Computed properties of K2CdSiTe4 (Fmm2)

K2CdSiTe4 was derived from K2CdSiTe4 (I-42m; itself a constructed crystal) by rearranging the Si and Cd atoms into a pattern of space group Fmm2.

Method
Structure relaxed by HSE06 in our DFT code. Relaxed separately: r2SCAN (our DFT code) and the machine-learned potential PET-MAD-S 1.6.

Computing times, on virtual CPUs of a shared AMD EPYC server
Method | k-points | One run
HSE06 (our DFT code) | 3×3×3 | 1.9 min on 8 CPUs
HSE06 (VASP) | 2×2×2 | not given
r2SCAN (our DFT code) | 3×3×3 | 3.1 min on 2 CPUs
r2SCAN+SOC (our DFT code) | 3×3×3 | 98 s on 8 CPUs
MGGAC (VASP) | 3×3×3 | not given
sX-LDA (VASP) | 2×2×2 | not given
PET-MAD-S 1.6 | n/a | under 1 s on 1 CPU
One run is the wall time to compute the 24-atom cell from scratch, at fixed geometry with those k-points, plus any analysis of its bands, orbitals and charges, which differs between methods. Semilocal runs correct the energies, forces and stresses of HSE06 (VASP) for a coarse k-mesh, and a single run's time leaves them out.

Spin-orbit coupling is left out of the properties listed below, though the crystal holds Te.

Structure
The crystal is orthorhombic, Fmm2 (No. 42), with a = 12.235 Å, b = 12.323 Å, c = 21.518 Å. Its sites are Si 4a (0, 0, 0.8319), 4a (0, 0, 0.9978), 4a (0, 0, 0.3358); Cd 4a (0, 0, 0.5068), 4a (0, 0, 0.1639), 4a (0, 0, 0.6630); K 8b (1/4, 1/4, 0.4997), 8b (1/4, 1/4, 0.1666), 8b (1/4, 1/4, 0.3343); Te 8c (0, 0.3483, 0.4153), 8c (0, 0.3147, 0.0852), 8c (0, 0.1607, 0.2611), 8d (0.3370, 0, 0.2616), 8d (0.1616, 0, 0.4094), 8d (0.1647, 0, 0.0671).

Properties
Method | Band gap (eV) | Formation energy (eV/atom) | Volume per atom (Å³) | Bulk modulus (GPa)
HSE06 | 1.38 | −0.691 | 33.79 | n/a
r2SCAN | 0.94 | −0.724 | 33.47 | n/a
PET-MAD-S 1.6 | n/a | −0.755 | 32.98 | 19

In HSE06 the gap is indirect; the conduction edge is mainly Te p and Si s.

Stability
At 0 K, PET-MAD-S 1.6 finds no imaginary vibration at the zone centre. In HSE06 another ordering, of space group I-42m, lies 33 meV/atom lower.